Relaxed structures from a DFT study of interstitial C at the asymmetric 61.9° grain boundary (1 -5 5)/(-7 -1 1) (Σ17) in bcc Mo

They can include metastable forms and reference structures, such as a clean host or a free molecule. Learned potentials proposed many of the starting structures, and made any amorphous part.

The boundary with its guest (C2Mo274), relaxed in r2SCAN:
276
Lattice="8.9117 0 -0.0047 2.2279 15.9106 0.0015 4.487 -3.0695 30.7281" pbc="T T T"
Mo 3.342 7.955 0
Mo 7.782 7.961 0.002
Mo 5.569 9.519 0.233
Mo 10.025 9.519 0.234
Mo 3.341 11.08 0.464
Mo 7.796 11.079 0.464
Mo 5.569 12.639 0.703
Mo 10.024 12.638 0.701
Mo 3.34 14.195 0.912
Mo 7.796 14.196 0.912
Mo 5.569 15.752 1.107
Mo 10.024 15.751 1.107
Mo 1.115 1.405 1.298
Mo 5.57 1.406 1.299
Mo 3.343 2.969 1.511
Mo 7.798 2.969 1.51
Mo 1.115 4.532 1.742
Mo 5.57 4.532 1.742
Mo 3.342 6.086 1.971
Mo 7.799 6.086 1.971
Mo 5.571 7.645 2.203
Mo 10.026 7.645 2.204
Mo 3.342 9.211 2.421
Mo 7.797 9.21 2.421
Mo 5.569 10.771 2.672
Mo 10.024 10.772 2.672
Mo 3.339 12.328 2.921
Mo 7.796 12.328 2.921
Mo 5.567 13.878 3.134
Mo 10.022 13.877 3.137
Mo 3.34 15.435 3.325
Mo 7.797 15.434 3.324
Mo 3.341 1.096 3.496
Mo 7.798 1.096 3.494
Mo 1.115 2.669 3.695
Mo 5.571 2.669 3.696
Mo 3.343 4.232 3.944
Mo 7.8 4.236 3.942
Mo 5.572 5.78 4.21
Mo 10.028 5.779 4.212
Mo 3.343 7.306 4.385
Mo 7.799 7.307 4.385
Mo 5.568 8.885 4.596
Mo 10.024 8.884 4.596
Mo 3.339 10.479 4.845
Mo 7.796 10.48 4.846
Mo 5.566 12.022 5.156
Mo 10.024 12.022 5.158
Mo 3.34 13.577 5.397
Mo 7.791 13.576 5.399
Mo 5.566 15.137 5.561
Mo 10.025 15.138 5.563
Mo 1.111 0.792 5.659
Mo 5.57 0.786 5.652
Mo 3.34 2.386 5.844
Mo 7.806 2.389 5.841
Mo 5.571 3.973 6.127
Mo 10.024 3.971 6.129
Mo 3.347 5.487 6.495
Mo 7.799 5.489 6.499
Mo 3.341 8.464 6.583
Mo 7.795 8.466 6.584
Mo 5.571 6.976 6.877
Mo 10.029 6.976 6.875
Mo 5.567 10.04 7.018
Mo 10.022 10.034 7.018
Mo 3.337 11.652 7.378
Mo 7.791 11.65 7.377
Mo 5.558 13.314 7.666
Mo 10.014 13.309 7.652
Mo 3.336 0.628 7.846
Mo 7.804 0.638 7.842
Mo 7.792 14.961 7.825
Mo 12.246 14.969 7.826
Mo 5.579 2.106 7.876
Mo 10.023 2.131 7.915
Mo 3.344 3.54 8.311
Mo 7.8 3.566 8.321
Mo 5.579 5.005 8.782
Mo 10.052 5.035 8.784
Mo 3.349 9.14 8.875
Mo 7.799 9.13 8.88
Mo 5.567 11.133 9.322
Mo 10.018 11.142 9.315
Mo 3.362 6.506 9.449
Mo 7.809 6.503 9.461
Mo 7.764 13.134 9.666
Mo 12.245 13.138 9.668
Mo 7.764 -0.759 9.931
Mo 3.297 -0.686 9.984
Mo 5.577 8.569 10.19
Mo 10.035 8.589 10.183
Mo 10.044 1.61 10.349
Mo 5.383 1.664 10.298
Mo 3.417 4.089 10.781
Mo 7.841 4.051 10.804
Mo 3.334 10.778 10.787
Mo 7.791 10.772 10.799
Mo 5.622 6.158 11.243
Mo 10.054 6.21 11.225
Mo 5.536 12.908 11.184
Mo 10.004 12.907 11.181
Mo 5.478 -0.873 11.471
Mo 9.994 -0.826 11.468
Mo 7.512 1.155 11.72
Mo 3.329 1.423 11.821
Mo 3.368 8.281 11.777
Mo 7.809 8.277 11.785
C 8.889 2.532 11.923
Mo 5.585 3.637 12.245
Mo 10.277 3.856 12.322
Mo 5.574 10.43 12.307
Mo 10.023 10.43 12.303
Mo 7.835 5.834 12.746
Mo 7.78 12.614 12.746
Mo 12.251 12.618 12.74
Mo 3.422 5.875 12.754
Mo 3.305 -1.074 13.067
Mo 7.777 -1.122 13.069
Mo 5.6 7.979 13.29
Mo 10.041 7.984 13.292
Mo 5.52 1.099 13.416
Mo 9.99 1.156 13.353
Mo 7.828 3.277 13.773
Mo 7.801 10.136 13.84
Mo 12.261 10.139 13.807
Mo 3.397 3.318 13.873
Mo 10.027 12.324 14.239
Mo 5.608 5.479 14.326
Mo 5.57 12.321 14.263
Mo 10.043 5.525 14.366
Mo 5.558 -1.382 14.582
Mo 10.023 -1.373 14.574
Mo 3.332 0.826 14.928
Mo 7.789 0.817 14.903
Mo 7.802 7.667 14.878
Mo 12.259 7.658 14.864
Mo 5.59 3.005 15.357
Mo 10.041 3.02 15.357
Mo 5.569 9.826 15.374
Mo 10.02 9.841 15.374
Mo 7.822 12.029 15.828
Mo 12.279 12.02 15.803
Mo 3.351 5.188 15.866
Mo 7.808 5.179 15.853
Mo 10.052 14.228 16.149
Mo 5.587 14.22 16.156
Mo 5.568 7.321 16.365
Mo 10.003 7.367 16.405
Mo 5.583 0.522 16.492
Mo 10.041 0.525 16.468
Mo 3.349 2.708 16.924
Mo 7.81 2.71 16.891
Mo 12.214 9.528 16.858
Mo 7.783 9.569 16.958
Mo 10.09 11.748 17.315
Mo 5.569 4.863 17.439
Mo 10.01 4.867 17.441
Mo 5.62 11.69 17.378
Mo 12.305 13.92 17.664
Mo 7.833 13.968 17.661
Mo 3.36 0.228 17.991
Mo 7.83 0.232 17.985
Mo 7.776 7.012 17.985
Mo 12.188 6.971 17.977
Mo 5.587 2.416 18.428
Mo 10.036 2.416 18.424
Mo 5.334 8.99 18.409
Mo 10.026 9.209 18.486
C 6.737 10.309 18.801
Mo 7.802 4.569 18.946
Mo 12.281 11.423 18.91
Mo 12.242 4.565 18.954
Mo 8.098 11.692 19.011
Mo 5.617 13.672 19.263
Mo 10.133 13.719 19.259
Mo 5.606 -0.061 19.55
Mo 10.074 -0.062 19.547
Mo 5.557 6.636 19.506
Mo 9.988 6.688 19.488
Mo 7.819 2.074 19.932
Mo 12.277 2.068 19.944
Mo 7.769 8.795 19.927
Mo 12.194 8.757 19.95
Mo 5.567 11.236 20.382
Mo 10.227 11.182 20.433
Mo 5.576 4.257 20.547
Mo 10.034 4.278 20.541
Mo 12.313 13.533 20.746
Mo 7.847 13.605 20.8
Mo 3.365 -0.292 21.063
Mo 7.846 -0.288 21.065
Mo 7.801 6.343 21.27
Mo 12.249 6.34 21.282
Mo 5.592 1.704 21.416
Mo 10.044 1.713 21.409
Mo 7.812 3.716 21.851
Mo 12.262 3.706 21.856
Mo 5.559 7.811 21.947
Mo 10.032 7.841 21.949
Mo 7.811 9.28 22.41
Mo 12.266 9.306 22.42
Mo 5.588 10.716 22.816
Mo 7.819 -2.115 22.906
Mo 12.276 -2.123 22.901
Mo 10.031 10.74 22.855
Mo 7.807 12.208 22.889
Mo 12.275 12.218 22.885
Mo 5.596 -0.462 23.079
Mo 10.053 -0.468 23.065
Mo 7.819 1.196 23.354
Mo 12.273 1.195 23.353
Mo 5.588 2.812 23.713
Mo 10.044 2.806 23.713
Mo 5.582 5.87 23.856
Mo 10.04 5.871 23.854
Mo 7.815 4.381 24.147
Mo 12.269 4.382 24.148
Mo 7.811 7.358 24.232
Mo 12.264 7.359 24.236
Mo 5.587 8.875 24.602
Mo 10.039 8.873 24.603
Mo 7.805 10.458 24.89
Mo 12.271 10.46 24.886
Mo 10.041 12.06 25.079
Mo 14.499 12.054 25.072
Mo 5.586 -2.291 25.168
Mo 10.045 -2.291 25.17
Mo 7.82 -0.73 25.331
Mo 12.27 -0.731 25.334
Mo 5.586 0.824 25.573
Mo 10.045 0.824 25.575
Mo 7.815 2.366 25.885
Mo 12.272 2.368 25.886
Mo 5.586 3.963 26.135
Mo 10.042 3.962 26.135
Mo 7.811 5.539 26.345
Mo 12.268 5.541 26.346
Mo 5.583 7.067 26.519
Mo 10.038 7.066 26.521
Mo 7.811 8.611 26.789
Mo 12.268 8.614 26.787
Mo 10.039 10.177 27.035
Mo 14.496 10.177 27.036
Mo 12.27 11.75 27.235
Mo 7.812 11.75 27.237
Mo 7.814 -2.588 27.407
Mo 12.271 -2.589 27.406
Mo 5.588 -1.031 27.594
Mo 10.043 -1.032 27.597
Mo 7.814 0.518 27.809
Mo 12.272 0.518 27.81
Mo 5.586 2.074 28.059
Mo 10.042 2.075 28.059
Mo 7.813 3.636 28.31
Mo 12.268 3.635 28.309
Mo 5.584 5.201 28.527
Mo 10.04 5.202 28.528
Mo 7.812 6.76 28.76
Mo 12.269 6.76 28.76
Mo 10.041 8.314 28.988
Mo 14.496 8.314 28.989
Mo 7.812 9.877 29.221
Mo 12.267 9.877 29.22
Mo 10.041 11.441 29.432
Mo 14.496 11.441 29.433
Mo 5.586 -2.905 29.624
Mo 10.042 -2.905 29.623
Mo 7.815 -1.349 29.819
Mo 12.271 -1.349 29.818
Mo 5.586 0.208 30.03
Mo 10.042 0.207 30.028
Mo 7.814 1.767 30.267
Mo 12.269 1.766 30.267
Mo 5.586 3.328 30.497
Mo 10.042 3.327 30.498
